Relaxed structures from a DFT study of Nb on Ag's site at the coherent twin boundary on (111) in Ag (Fm-3m)

They can include metastable forms and reference structures, such as a clean host or a free molecule. Learned potentials proposed many of the starting structures, and made any amorphous part.

A guest at one site (Ag167Nb, net moment 2.1 μB), relaxed in r2SCAN:
168
Lattice="8.7081 -5.0276 0 0 10.0552 0 0 0 33.2044" pbc="T T T"
Ag 5.8 -3.348 2.351
Ag 1.452 -0.838 2.35
Ag 4.35 -0.836 2.359
Ag 7.257 -0.842 2.359
Ag 0 1.677 2.35
Ag 2.909 1.679 2.351
Ag 5.809 1.678 2.359
Ag 1.451 4.186 2.359
Ag 4.358 4.191 2.359
Ag 7.256 4.189 2.35
Ag 0 6.697 2.351
Ag 2.9 6.706 2.359
Ag 7.253 -4.188 4.718
Ag 2.894 -1.671 4.734
Ag 5.796 -1.673 4.726
Ag 1.455 0.84 4.718
Ag 4.361 0.845 4.726
Ag 7.259 0.828 4.726
Ag 0 3.342 4.734
Ag 2.912 3.354 4.726
Ag 5.814 3.357 4.734
Ag 1.449 5.856 4.726
Ag 4.347 5.873 4.726
Ag 0 8.375 4.718
Ag 4.343 -2.507 7.104
Ag 7.245 -2.514 7.104
Nb 0 0 7.104
Ag 2.909 0.011 7.104
Ag 5.805 0 7.104
Ag 1.464 2.514 7.104
Ag 4.365 2.52 7.104
Ag 7.263 2.503 7.104
Ag 0 5.015 7.104
Ag 2.903 5.028 7.104
Ag 5.799 5.038 7.104
Ag 1.445 7.531 7.104
Ag 7.253 -4.188 9.49
Ag 2.894 -1.671 9.474
Ag 5.796 -1.673 9.483
Ag 1.455 0.84 9.49
Ag 4.361 0.845 9.483
Ag 7.259 0.828 9.483
Ag 0 3.342 9.474
Ag 2.912 3.354 9.483
Ag 5.814 3.357 9.474
Ag 1.449 5.856 9.483
Ag 4.347 5.873 9.483
Ag 0 8.375 9.49
Ag 4.35 -0.836 11.849
Ag 7.257 -0.842 11.849
Ag 5.809 1.678 11.849
Ag 1.451 4.186 11.849
Ag 4.358 4.191 11.849
Ag 2.9 6.706 11.849
Ag 5.8 -3.348 11.857
Ag 1.452 -0.838 11.858
Ag 0 1.677 11.858
Ag 2.909 1.679 11.857
Ag 7.256 4.189 11.858
Ag 0 6.697 11.857
Ag 4.351 -2.512 14.229
Ag 7.256 -2.513 14.221
Ag 0 0 14.226
Ag 2.904 0.001 14.221
Ag 5.805 0 14.22
Ag 1.453 2.515 14.221
Ag 4.358 2.516 14.229
Ag 7.257 2.512 14.221
Ag 0 5.024 14.229
Ag 2.903 5.028 14.22
Ag 5.804 5.028 14.221
Ag 1.451 7.54 14.221
Ag 7.256 -4.189 16.592
Ag 2.9 -1.675 16.593
Ag 5.807 -1.676 16.592
Ag 1.452 0.838 16.592
Ag 4.353 0.837 16.592
Ag 7.256 0.839 16.592
Ag 0 3.349 16.593
Ag 2.901 3.352 16.592
Ag 5.808 3.353 16.593
Ag 1.452 5.867 16.592
Ag 4.355 5.864 16.592
Ag 0 8.379 16.592
Ag 5.805 -3.352 18.962
Ag 1.45 -0.837 18.964
Ag 4.354 -0.84 18.962
Ag 7.258 -0.837 18.962
Ag 0 1.674 18.964
Ag 2.903 1.676 18.962
Ag 5.804 1.677 18.962
Ag 1.45 4.19 18.962
Ag 4.354 4.188 18.962
Ag 7.258 4.19 18.964
Ag 0 6.703 18.962
Ag 2.904 6.705 18.962
Ag 4.354 -2.514 21.335
Ag 7.257 -2.513 21.331
Ag 0 0 21.336
Ag 2.903 0 21.331
Ag 5.805 0 21.329
Ag 1.452 2.514 21.331
Ag 4.354 2.514 21.335
Ag 7.256 2.513 21.331
Ag 0 5.028 21.335
Ag 2.903 5.028 21.329
Ag 5.805 5.027 21.331
Ag 1.452 7.541 21.331
Ag 7.257 -4.19 23.706
Ag 2.902 -1.675 23.706
Ag 5.806 -1.675 23.706
Ag 1.451 0.838 23.706
Ag 4.355 0.837 23.706
Ag 7.256 0.838 23.706
Ag 0 3.351 23.706
Ag 2.902 3.353 23.706
Ag 5.806 3.352 23.706
Ag 1.453 5.866 23.706
Ag 4.354 5.864 23.706
Ag 0 8.379 23.706
Ag 4.354 -2.514 26.078
Ag 7.257 -2.513 26.081
Ag 0 0 26.077
Ag 2.903 0 26.081
Ag 5.805 0 26.084
Ag 1.452 2.514 26.081
Ag 4.354 2.514 26.078
Ag 7.256 2.513 26.081
Ag 0 5.028 26.078
Ag 2.903 5.028 26.084
Ag 5.805 5.027 26.081
Ag 1.452 7.541 26.081
Ag 1.45 -0.837 28.449
Ag 0 1.674 28.449
Ag 7.258 4.19 28.449
Ag 5.805 -3.352 28.45
Ag 4.354 -0.84 28.451
Ag 7.258 -0.837 28.451
Ag 2.903 1.676 28.45
Ag 5.804 1.677 28.451
Ag 1.45 4.19 28.451
Ag 4.354 4.188 28.451
Ag 0 6.703 28.45
Ag 2.904 6.705 28.451
Ag 7.256 -4.189 30.821
Ag 2.9 -1.675 30.82
Ag 5.807 -1.676 30.821
Ag 1.452 0.838 30.821
Ag 4.353 0.837 30.821
Ag 7.256 0.839 30.821
Ag 0 3.349 30.82
Ag 2.901 3.352 30.821
Ag 5.808 3.353 30.82
Ag 1.452 5.867 30.821
Ag 4.355 5.864 30.821
Ag 0 8.379 30.821
Ag 4.351 -2.512 33.184
Ag 7.256 -2.513 33.192
Ag 0 0 33.187
Ag 2.904 0.001 33.192
Ag 5.805 0 33.193
Ag 1.453 2.515 33.192
Ag 4.358 2.516 33.184
Ag 7.257 2.512 33.192
Ag 0 5.024 33.184
Ag 2.903 5.028 33.193
Ag 5.804 5.028 33.192
Ag 1.451 7.54 33.192

A guest at one site (Ag167Nb, net moment 2 μB), relaxed in r2SCAN:
168
Lattice="8.7081 -5.0276 0 0 10.0552 0 0 0 33.2044" pbc="T T T"
Ag 5.8 -3.348 2.356
Ag 8.704 -3.35 2.353
Ag 4.351 -0.836 2.36
Ag 7.251 -0.835 2.356
Ag 2.906 1.678 2.353
Ag 5.811 1.68 2.356
Ag 1.451 4.186 2.36
Ag 4.36 4.192 2.356
Ag 7.26 4.192 2.36
Ag 0.001 6.697 2.356
Ag 2.902 6.697 2.356
Ag 1.451 9.213 2.353
Ag 5.805 -1.676 4.729
Ag 8.706 -1.673 4.729
Nb 1.451 0.838 4.73
Ag 4.358 0.838 4.729
Ag 7.257 0.838 4.729
Ag 8.706 3.348 4.729
Ag 2.905 3.355 4.729
Ag 5.805 3.352 4.729
Ag 1.451 5.866 4.729
Ag 4.354 5.866 4.729
Ag 7.253 5.866 4.729
Ag 2.904 8.376 4.729
Ag 4.359 -2.516 7.105
Ag 7.26 -2.515 7.105
Ag 2.906 -0.002 7.109
Ag 5.809 -0.003 7.105
Ag 1.451 2.517 7.109
Ag 4.351 2.512 7.105
Ag 7.252 2.512 7.105
Ag 0 5.033 7.105
Ag 2.902 5.033 7.105
Ag 5.801 5.025 7.105
Ag 8.705 5.026 7.109
Ag 1.451 7.545 7.105
Ag 2.906 -1.678 9.488
Ag 5.806 -1.676 9.473
Ag 1.451 0.838 9.48
Ag 4.358 0.837 9.488
Ag 7.257 0.838 9.475
Ag 8.705 3.349 9.488
Ag -0.001 3.356 9.488
Ag 2.903 3.356 9.488
Ag 5.805 3.352 9.473
Ag 1.451 5.866 9.473
Ag 4.354 5.866 9.475
Ag 7.253 5.864 9.488
Ag 1.451 -0.838 11.849
Ag 0 1.676 11.849
Ag 2.902 1.676 11.849
Ag 5.802 -3.348 11.85
Ag 4.354 -0.838 11.854
Ag 7.252 -0.836 11.85
Ag 5.809 1.679 11.85
Ag 1.451 4.19 11.854
Ag 4.359 4.191 11.85
Ag 7.257 4.19 11.854
Ag 0.001 6.699 11.85
Ag 2.902 6.699 11.85
Ag 7.257 -2.514 14.218
Ag 0 0 14.22
Ag 2.903 0 14.22
Ag 5.804 0.002 14.222
Ag 8.707 -0.002 14.222
Ag 1.451 2.514 14.22
Ag 4.354 2.514 14.218
Ag 7.259 2.514 14.222
Ag 2.904 5.026 14.222
Ag 5.807 5.03 14.222
Ag 1.451 7.542 14.218
Ag 4.352 7.541 14.222
Ag 7.258 -4.189 16.592
Ag 2.902 -1.675 16.592
Ag 5.806 -1.676 16.588
Ag 1.451 0.838 16.588
Ag 4.353 0.838 16.592
Ag 7.257 0.838 16.593
Ag 0 3.351 16.592
Ag 2.903 3.351 16.592
Ag 5.805 3.352 16.588
Ag 1.451 5.866 16.588
Ag 4.354 5.866 16.593
Ag 0.001 8.38 16.592
Ag 5.806 -3.351 18.961
Ag 1.451 -0.836 18.962
Ag 4.356 -0.839 18.962
Ag 7.257 -0.839 18.961
Ag 0.002 1.675 18.962
Ag 2.901 1.675 18.962
Ag 5.805 1.676 18.961
Ag 1.451 4.191 18.962
Ag 4.354 4.189 18.961
Ag 7.255 4.189 18.962
Ag 0.001 6.704 18.961
Ag 2.902 6.704 18.961
Ag 7.258 -2.515 21.331
Ag -0.001 0 21.331
Ag 2.903 0 21.331
Ag 5.806 0.001 21.332
Ag 8.707 0 21.332
Ag 1.451 2.514 21.331
Ag 4.352 2.513 21.331
Ag 7.257 2.513 21.332
Ag 2.904 5.028 21.332
Ag 5.805 5.028 21.332
Ag 1.451 7.543 21.331
Ag 4.354 7.54 21.332
Ag 7.256 -4.19 23.707
Ag 2.903 -1.676 23.707
Ag 5.806 -1.676 23.703
Ag 1.451 0.838 23.702
Ag 4.355 0.837 23.707
Ag 7.257 0.838 23.71
Ag 0 3.353 23.707
Ag 2.903 3.353 23.707
Ag 5.804 3.351 23.703
Ag 1.451 5.867 23.703
Ag 4.354 5.866 23.71
Ag -0.001 8.379 23.707
Ag 4.356 -2.512 26.081
Ag 7.257 -2.514 26.081
Ag 0.001 0.001 26.079
Ag 2.901 0.001 26.079
Ag 5.805 -0.002 26.081
Ag 1.451 2.512 26.079
Ag 4.354 2.514 26.081
Ag 7.255 2.515 26.081
Ag 0.002 5.028 26.081
Ag 2.901 5.028 26.081
Ag 5.806 5.025 26.081
Ag 1.451 7.542 26.081
Ag 5.806 -3.353 28.451
Ag 1.451 -0.838 28.453
Ag 4.352 -0.837 28.451
Ag 7.258 -0.838 28.451
Ag 0 1.676 28.453
Ag 2.903 1.676 28.453
Ag 5.804 1.674 28.451
Ag 1.451 4.187 28.451
Ag 4.352 4.19 28.451
Ag 7.259 4.191 28.451
Ag -0.001 6.705 28.451
Ag 2.903 6.705 28.451
Ag 7.256 -4.189 30.824
Ag 2.903 -1.677 30.824
Ag 5.802 -1.674 30.814
Ag 1.451 0.838 30.82
Ag 4.355 0.838 30.824
Ag 7.257 0.838 30.821
Ag -0.001 3.352 30.824
Ag 2.904 3.352 30.824
Ag 5.809 3.354 30.814
Ag 1.451 5.861 30.814
Ag 4.354 5.866 30.821
Ag 0 8.378 30.824
Ag 4.352 -2.512 33.193
Ag 7.251 -2.511 33.187
Ag 0 0 33.188
Ag 2.903 0 33.188
Ag 5.803 0.001 33.193
Ag 1.451 2.514 33.188
Ag 4.36 2.517 33.187
Ag 7.259 2.515 33.193
Ag 0 5.025 33.193
Ag 2.902 5.025 33.193
Ag 5.808 5.029 33.193
Ag 1.451 7.535 33.187

A guest at one site (Ag167Nb, net moment 2 μB), relaxed in r2SCAN:
168
Lattice="8.7081 -5.0276 0 0 10.0552 0 0 0 33.2044" pbc="T T T"
Ag 5.805 -3.352 2.359
Ag 8.704 -3.352 2.359
Ag 4.356 -0.842 2.359
Ag 7.257 -0.838 2.359
Nb 2.903 1.676 2.358
Ag 5.81 1.676 2.359
Ag 1.449 4.193 2.359
Ag 4.356 4.193 2.359
Ag 7.257 4.19 2.359
Ag 0 6.703 2.359
Ag 2.903 6.703 2.359
Ag 1.449 9.213 2.359
Ag 2.903 -1.672 4.729
Ag 5.812 -1.679 4.732
Ag 1.447 0.836 4.735
Ag 4.358 0.836 4.735
Ag 7.262 0.834 4.732
Ag 0.004 3.35 4.729
Ag 5.802 3.35 4.729
Ag 8.702 3.349 4.732
Ag 2.903 3.356 4.735
Ag 1.452 5.873 4.732
Ag 4.353 5.873 4.732
Ag 7.251 5.861 4.732
Ag 4.354 -2.511 7.105
Ag 7.259 -2.515 7.105
Ag 2.903 0.001 7.11
Ag 5.811 -0.003 7.11
Ag 1.452 2.513 7.11
Ag 4.354 2.513 7.11
Ag 7.254 2.512 7.105
Ag 0.003 5.026 7.105
Ag 2.903 5.034 7.11
Ag 5.803 5.026 7.105
Ag 8.703 5.025 7.11
Ag 1.451 7.544 7.105
Ag 5.806 -1.679 9.482
Ag 8.706 -1.675 9.481
Ag 1.451 0.838 9.481
Ag 4.354 0.838 9.481
Ag 7.26 0.838 9.482
Ag 8.707 3.349 9.482
Ag 2.903 3.352 9.481
Ag 5.807 3.353 9.481
Ag 1.45 5.868 9.482
Ag 4.356 5.868 9.482
Ag 7.254 5.866 9.482
Ag 2.903 8.377 9.481
Ag 1.452 -0.838 11.85
Ag 4.353 -0.838 11.85
Ag 7.256 -0.838 11.849
Ag 0 1.677 11.85
Ag 5.805 1.677 11.85
Ag 1.451 4.189 11.85
Ag 4.355 4.189 11.85
Ag 7.257 4.19 11.849
Ag 2.903 6.703 11.849
Ag 5.805 -3.352 11.857
Ag 2.903 1.676 11.851
Ag 0 6.703 11.857
Ag 4.352 -2.513 14.221
Ag 7.258 -2.512 14.221
Ag 0.001 0 14.22
Ag 2.903 0.001 14.222
Ag 5.805 0 14.22
Ag 1.452 2.513 14.222
Ag 4.353 2.513 14.222
Ag 7.256 2.515 14.221
Ag -0.001 5.026 14.221
Ag 2.903 5.027 14.22
Ag 5.806 5.026 14.221
Ag 1.453 7.542 14.221
Ag 7.257 -4.19 16.59
Ag 5.805 -1.675 16.59
Ag 8.707 -1.675 16.593
Ag 1.453 0.839 16.591
Ag 4.353 0.839 16.591
Ag 7.256 0.838 16.59
Ag 2.903 3.35 16.591
Ag 5.807 3.353 16.593
Ag 1.452 5.865 16.59
Ag 4.354 5.865 16.59
Ag 0 8.38 16.59
Ag 2.903 8.378 16.593
Ag 5.805 -3.352 18.961
Ag 1.451 -0.838 18.961
Ag 4.354 -0.838 18.961
Ag 7.257 -0.838 18.961
Ag 0 1.676 18.961
Ag 2.903 1.676 18.961
Ag 5.805 1.676 18.961
Ag 1.452 4.19 18.961
Ag 4.354 4.19 18.961
Ag 7.257 4.19 18.961
Ag 0 6.703 18.961
Ag 2.903 6.703 18.961
Ag 4.354 -2.513 21.332
Ag 7.257 -2.514 21.332
Ag 2.903 0.002 21.33
Ag 5.807 -0.001 21.331
Ag 1.453 2.513 21.33
Ag 4.353 2.513 21.33
Ag 7.256 2.514 21.332
Ag 0 5.027 21.332
Ag 2.903 5.029 21.331
Ag 5.805 5.027 21.332
Ag 8.707 5.027 21.331
Ag 1.452 7.542 21.332
Ag 2.903 -1.675 23.706
Ag 5.807 -1.675 23.706
Ag 1.452 0.838 23.704
Ag 4.353 0.838 23.704
Ag 7.257 0.836 23.706
Ag 0.001 3.351 23.706
Ag 2.903 3.351 23.704
Ag 5.805 3.351 23.706
Ag 8.706 3.353 23.706
Ag 1.453 5.867 23.706
Ag 4.352 5.867 23.706
Ag 7.257 5.863 23.706
Ag 4.355 -2.512 26.079
Ag 7.258 -2.515 26.079
Ag 0.002 0.001 26.079
Ag 2.903 0 26.081
Ag 5.803 0.001 26.079
Ag 1.451 2.514 26.081
Ag 4.354 2.514 26.081
Ag 7.256 2.512 26.079
Ag 0.002 5.028 26.079
Ag 2.903 5.025 26.079
Ag 5.804 5.028 26.079
Ag 1.451 7.543 26.079
Ag 5.805 -3.352 28.45
Ag 7.253 -0.836 28.443
Ag 2.903 1.676 28.448
Ag 7.26 4.192 28.443
Ag 0 6.703 28.45
Ag 2.903 6.699 28.443
Ag 1.451 -0.839 28.452
Ag 4.354 -0.839 28.452
Ag -0.001 1.676 28.452
Ag 5.806 1.676 28.452
Ag 1.45 4.19 28.452
Ag 4.355 4.19 28.452
Ag 7.259 -4.188 30.821
Ag 5.803 -1.674 30.821
Ag 8.702 -1.673 30.816
Ag 1.451 0.838 30.817
Ag 4.354 0.838 30.817
Ag 7.254 0.839 30.821
Ag 2.903 3.352 30.817
Ag 5.811 3.355 30.816
Ag 1.451 5.863 30.821
Ag 4.354 5.863 30.821
Ag 0.002 8.381 30.821
Ag 2.903 8.373 30.816
Ag 7.251 -2.51 33.19
Ag 0.003 0.002 33.193
Ag 2.903 -0.005 33.187
Ag 5.802 0.002 33.193
Ag 8.702 0.003 33.19
Ag 1.447 2.516 33.187
Ag 4.358 2.516 33.187
Ag 7.262 2.518 33.19
Ag 2.903 5.024 33.193
Ag 5.812 5.03 33.19
Ag 1.452 7.535 33.19
Ag 4.353 7.535 33.19

A guest at one site (Ag167Nb, net moment 2 μB), relaxed in r2SCAN:
168
Lattice="8.7081 -5.0276 0 0 10.0552 0 0 0 33.2044" pbc="T T T"
Ag 5.808 -3.354 2.358
Ag 1.455 -0.84 2.364
Ag 4.359 -0.842 2.361
Ag 7.257 -0.831 2.361
Ag 0 1.68 2.364
Ag 2.9 1.674 2.358
Ag 5.799 1.673 2.361
Ag 1.451 4.196 2.361
Ag 4.349 4.186 2.361
Ag 7.253 4.187 2.364
Ag 0 6.707 2.358
Ag 2.909 6.701 2.361
Ag 7.256 -4.19 4.733
Ag 2.908 -1.679 4.734
Ag 5.807 -1.677 4.729
Ag 1.452 0.838 4.733
Ag 4.352 0.837 4.729
Ag 7.257 0.84 4.729
Ag 5.8 3.348 4.734
Ag 0 3.358 4.734
Ag 2.901 3.35 4.729
Ag 1.451 5.868 4.729
Ag 4.356 5.864 4.729
Ag 0 8.379 4.733
Ag 4.358 -2.516 7.112
Ag 7.257 -2.513 7.102
Ag 0 0 7.106
Ag 2.904 -0.001 7.102
Ag 5.805 0 7.106
Ag 1.451 2.515 7.102
Ag 4.35 2.511 7.112
Ag 7.255 2.514 7.102
Ag 0 5.032 7.112
Ag 2.903 5.028 7.106
Ag 5.804 5.027 7.102
Ag 1.453 7.541 7.102
Ag 7.256 -4.189 9.477
Ag 2.903 -1.676 9.477
Ag 5.808 -1.676 9.482
Ag 1.452 0.838 9.477
Ag 4.352 0.836 9.482
Ag 7.256 0.841 9.482
Ag 0 3.352 9.477
Ag 2.9 3.351 9.482
Ag 5.806 3.352 9.477
Ag 1.452 5.868 9.482
Ag 4.356 5.863 9.482
Ag 0 8.379 9.477
Ag 1.451 -0.837 11.849
Ag 4.353 -0.84 11.85
Ag 7.259 -0.838 11.85
Ag 0 1.675 11.849
Ag 5.804 1.678 11.85
Ag 1.449 4.19 11.85
Ag 4.355 4.187 11.85
Ag 7.258 4.19 11.849
Ag 2.904 6.705 11.85
Ag 5.806 -3.352 11.851
Ag 2.902 1.676 11.851
Ag 0 6.704 11.851
Ag 4.354 -2.514 14.224
Ag 7.257 -2.513 14.22
Ag 0 0 14.222
Ag 2.903 0 14.22
Ag 5.805 0 14.216
Ag 1.451 2.514 14.22
Ag 4.354 2.514 14.224
Ag 7.256 2.514 14.22
Ag 0 5.028 14.224
Ag 2.903 5.028 14.216
Ag 5.805 5.027 14.22
Ag 1.452 7.541 14.22
Ag 7.257 -4.19 16.59
Ag 2.901 -1.675 16.591
Ag 5.806 -1.675 16.59
Ag 1.451 0.838 16.59
Ag 4.355 0.837 16.59
Ag 7.255 0.838 16.59
Ag 0 3.35 16.591
Ag 2.902 3.353 16.59
Ag 5.807 3.352 16.591
Ag 1.453 5.865 16.59
Ag 4.353 5.864 16.59
Ag 0 8.379 16.59
Ag 5.803 -3.351 18.959
Ag 1.449 -0.837 18.961
Ag 4.353 -0.839 18.962
Ag 7.258 -0.838 18.962
Ag 0 1.674 18.961
Ag 2.905 1.677 18.959
Ag 5.805 1.677 18.962
Ag 1.45 4.189 18.962
Ag 4.355 4.189 18.962
Ag 7.259 4.191 18.961
Ag 0 6.701 18.959
Ag 2.903 6.704 18.962
Ag 4.354 -2.514 21.334
Ag 7.257 -2.515 21.329
Ag 0 0 21.336
Ag 2.902 0.001 21.329
Ag 5.805 0 21.33
Ag 1.451 2.512 21.329
Ag 4.354 2.514 21.334
Ag 7.258 2.514 21.329
Ag 0 5.027 21.334
Ag 2.903 5.028 21.33
Ag 5.807 5.028 21.329
Ag 1.45 7.542 21.329
Ag 7.256 -4.189 23.708
Ag 2.901 -1.675 23.705
Ag 5.807 -1.676 23.705
Ag 1.452 0.838 23.708
Ag 4.353 0.837 23.705
Ag 7.256 0.839 23.705
Ag 0 3.349 23.705
Ag 2.901 3.352 23.705
Ag 5.807 3.353 23.705
Ag 1.452 5.867 23.705
Ag 4.355 5.864 23.705
Ag 0 8.379 23.708
Ag 4.351 -2.512 26.073
Ag 7.256 -2.513 26.083
Ag 0 0 26.079
Ag 2.904 0 26.083
Ag 5.805 0 26.08
Ag 1.452 2.514 26.083
Ag 4.357 2.516 26.073
Ag 7.257 2.513 26.083
Ag 0 5.024 26.073
Ag 2.903 5.028 26.08
Ag 5.804 5.028 26.083
Ag 1.451 7.54 26.083
Ag 5.8 -3.349 28.446
Ag 1.452 -0.838 28.447
Ag 0 1.676 28.447
Ag 2.908 1.679 28.446
Ag 7.256 4.19 28.447
Ag 0 6.697 28.446
Ag 4.352 -0.837 28.452
Ag 7.257 -0.84 28.452
Ag 5.807 1.677 28.452
Ag 1.451 4.187 28.452
Ag 4.356 4.191 28.452
Ag 2.901 6.705 28.452
Ag 7.253 -4.188 30.817
Ag 2.9 -1.674 30.823
Ag 5.799 -1.673 30.82
Ag 1.455 0.84 30.817
Ag 4.359 0.842 30.82
Ag 7.257 0.831 30.82
Ag 0 3.348 30.823
Ag 2.909 3.354 30.82
Ag 5.809 3.354 30.823
Ag 1.451 5.859 30.82
Ag 4.349 5.869 30.82
Ag 0 8.375 30.817
Ag 4.354 -2.514 33.193
Ag 7.255 -2.51 33.193
Nb 0 0 33.193
Ag 2.907 0 33.193
Ag 5.805 0 33.193
Ag 1.454 2.518 33.193
Ag 4.354 2.514 33.193
Ag 7.255 2.51 33.193
Ag 0 5.028 33.193
Ag 2.903 5.028 33.193
Ag 5.801 5.028 33.193
Ag 1.454 7.538 33.193
